Relaxed structures: I4/mcm RbN3(100) on R-3m LaCuO2(01-12)

1 cell of RbN3(100) on 2 of LaCuO2(01-12), with [010] along [01-1-1]; the film is strained by +4.2% and −3.2% in the plane and +0.7% along its normal. The learned potential PET-MAD placed the film on the substrate, for up to three pairs of terminations. DFT then relaxed up to 6 Å on each side of the interface, with the rest of the substrate held and the rest of the film rigid, and the same atoms of each slab alone.

The interface (12 Cu, 12 La, 36 N, 24 O and 12 Rb atoms), relaxed in r2SCAN+rVV10:
96
Lattice="0 6.0539 0 -7.6638 0 0 0 0 50.4" pbc="T T F"
O -7.66 4.649 7.375
O -3.828 4.649 7.375
La -5.744 5.849 7.859
La -1.912 5.849 7.859
Cu -7.657 2.964 7.951
Cu -3.825 2.964 7.951
O -7.659 1.242 8.454
O -3.827 1.242 8.454
O -5.743 5.856 10.209
O -1.911 5.856 10.209
La -3.832 1.182 10.853
La 0 1.182 10.853
Cu -5.744 4.185 10.878
Cu -1.912 4.185 10.878
O -5.747 2.508 11.524
O -1.915 2.508 11.524
O -3.832 1.064 13.287
O 0 1.064 13.287
La -5.748 2.416 13.944
La -1.916 2.416 13.944
Cu -3.832 5.443 13.944
Cu 0 5.443 13.944
O -3.832 3.768 14.602
O 0 3.768 14.602
O -5.748 2.276 16.376
O -1.916 2.276 16.376
Cu -5.748 0.602 17.033
Cu -1.916 0.602 17.033
La -3.832 3.629 17.033
La 0 3.629 17.033
O -5.748 4.981 17.691
O -1.916 4.981 17.691
O -3.832 3.51 19.463
O 0 3.487 19.477
Cu -3.832 1.848 20.122
La -5.745 4.85 20.133
La -1.918 4.849 20.132
Cu 0 1.829 20.167
O -3.831 0.178 20.769
O 0 0.153 20.824
O -5.695 4.713 22.545
O -1.967 4.713 22.543
Cu -5.741 3.002 23.078
Cu -1.918 3.001 23.079
La -3.831 0.152 23.162
La -0.001 6.052 23.204
O -5.809 1.346 23.754
O -1.853 1.349 23.766
N -0.012 4.604 25.611
N -3.82 5.955 25.845
Rb -5.828 2.208 26.457
Rb -1.979 2.263 26.457
N -0.029 5.361 26.516
N -3.918 5.125 26.669
N -0.046 0.067 27.413
N -4.009 4.298 27.499
N -3.946 1.363 28.789
N -0.07 3.042 28.755
N -0.088 2.255 29.63
Rb -2.004 5.237 29.577
N -3.922 2.154 29.661
Rb -5.847 5.229 29.753
N -0.106 1.466 30.504
N -3.899 2.949 30.529
N -0.382 4.558 31.89
N -3.64 5.904 31.886
Rb -5.835 2.205 32.741
N -3.927 5.236 32.815
N -0.089 5.234 32.813
Rb -2.005 2.203 32.89
N -4.213 4.564 33.743
N -7.459 5.907 33.737
N -4.214 1.531 35.04
N -7.472 2.877 35.035
Rb -2.003 5.232 35.89
N -3.921 2.207 35.962
N -0.095 2.209 35.964
Rb -5.837 5.23 36.039
N -0.381 1.537 36.892
N -3.627 2.88 36.886
N -0.382 4.558 38.189
N -3.64 5.904 38.184
Rb -5.833 2.21 39.124
N -3.799 5.161 39.078
N -0.205 5.309 39.073
Rb -2.002 2.203 39.214
N -0.03 0.008 39.96
N -3.958 4.409 39.97
N -3.969 1.349 41.459
N -0.05 3.074 41.469
N -3.918 2.248 42.228
N -0.064 2.17 42.233
Rb -5.819 5.222 42.229
Rb -1.992 5.246 42.22
N -0.079 1.275 42.983
N -3.865 3.134 42.986

The strained slab of I4/mcm RbN3(100) alone (36 N and 12 Rb atoms), relaxed in r2SCAN+rVV10:
48
Lattice="0 6.0539 0 -7.6638 0 0 0 0 30.24" pbc="T T F"
N -3.898 0.109 6.506
N -0.092 4.26 6.507
Rb -5.831 2.182 7.292
Rb -1.999 2.188 7.323
N -0.072 5.156 7.259
N -3.927 5.268 7.258
N -0.053 0.01 8.022
N -3.954 4.361 8.022
N -3.941 1.378 9.551
N -0.056 2.99 9.555
Rb -2.005 5.208 10.29
N -3.926 2.173 10.419
N -0.081 2.194 10.423
Rb -5.836 5.213 10.402
N -0.107 1.396 11.287
N -3.912 2.97 11.285
N -0.382 4.535 12.642
N -3.639 5.881 12.637
Rb -5.834 2.181 13.492
Rb -2.004 2.179 13.641
N -3.926 5.212 13.567
N -0.088 5.211 13.564
N -4.212 4.541 14.494
N -7.458 5.884 14.488
N -4.213 1.508 15.791
N -7.471 2.854 15.786
Rb -2.002 5.208 16.641
N -3.92 2.184 16.713
N -0.094 2.185 16.716
Rb -5.836 5.206 16.79
N -0.38 1.514 17.643
N -3.626 2.857 17.637
N -0.382 4.535 18.94
N -3.639 5.881 18.935
N -3.798 5.137 19.829
N -0.204 5.285 19.825
Rb -5.832 2.187 19.875
Rb -2.001 2.179 19.966
N -3.957 4.386 20.721
N -0.029 6.039 20.711
N -3.968 1.325 22.21
N -0.049 3.051 22.22
N -0.063 2.147 22.985
N -3.917 2.225 22.979
Rb -5.819 5.199 22.98
Rb -1.991 5.223 22.971
N -0.079 1.251 23.735
N -3.864 3.111 23.738
